Relaxed structures: Pnma MoO3(100) on Fd-3m Si(100)

1 cell of MoO3(100) on 1 of Si(100), with [001] along [011]; the film is strained by +4.2% and −1.6% in the plane and −1.7% along its normal. The learned potential PET-MAD placed the film on the substrate, for up to three pairs of terminations. DFT then relaxed up to 6 Å on each side of the interface, with the rest of the substrate held and the rest of the film rigid, and the same atoms of each slab alone.

The interface (2 H, 6 Mo, 18 O and 17 Si atoms), relaxed in r2SCAN+rVV10:
43
Lattice="3.8403 0 0 0 3.8403 0 0 0 56" pbc="T T F"
H 1.923 1.659 6.516
H 1.915 3.691 7.666
Si 1.92 2.223 7.89
Si 3.839 1.895 9.181
Si 0 3.818 10.538
Si 1.92 0.002 11.894
Si 1.92 1.92 13.248
Si 0 1.92 14.606
Si 0 0 15.964
Si 1.92 0 17.322
Si 1.92 1.92 18.679
Si 0 1.92 20.037
Si 0 0 21.395
Si 1.92 0 22.753
Si 1.92 1.92 24.11
Si 0 1.919 25.471
Si 0.022 3.839 26.831
Si 1.947 3.838 28.18
Si 1.755 1.918 29.491
O 0.037 1.918 29.831
O 1.941 1.918 31.196
Mo 0.003 1.918 31.807
O 0.01 3.838 32.014
O 0.012 1.917 33.884
O 1.934 3.837 34.165
Mo 0.015 3.838 34.485
O 0.014 0 36.141
O 1.933 1.919 36.706
Mo 2.07 1.904 38.374
O 3.808 2.014 38.611
O 1.848 0.058 38.842
O 1.81 1.963 40.692
O 3.687 0.013 40.925
Mo 1.585 0.086 41.16
O 1.722 0.076 42.828
O 3.643 1.996 43.397
Mo 3.502 2.007 45.062
O 1.762 1.973 45.304
O 3.715 0.057 45.521
O 3.742 1.985 47.388
O 1.864 0.074 47.625
Mo 0.119 0.021 47.861
O 3.812 0.038 49.519

The strained slab of Pnma MoO3(100) alone (6 Mo and 18 O atoms), relaxed in r2SCAN+rVV10:
24
Lattice="3.8403 0 0 0 3.8403 0 0 0 33.6" pbc="T T F"
O 3.669 1.927 7.069
Mo 3.523 1.935 8.727
O 1.781 1.896 8.96
O 3.748 3.825 9.19
O 3.785 1.907 11.052
O 1.911 3.825 11.277
Mo 0.173 0.012 11.513
O 0.026 0.012 13.176
O 1.945 1.931 13.741
Mo 2.082 1.916 15.409
O 3.819 2.026 15.646
O 1.86 0.07 15.876
O 1.821 1.976 17.727
O 3.699 0.025 17.959
Mo 1.596 0.098 18.195
O 1.734 0.088 19.863
O 3.655 2.008 20.432
Mo 3.514 2.019 22.096
O 1.774 1.986 22.339
O 3.727 0.069 22.555
O 3.754 1.997 24.422
O 1.876 0.086 24.659
Mo 0.131 0.033 24.895
O 3.824 0.05 26.553
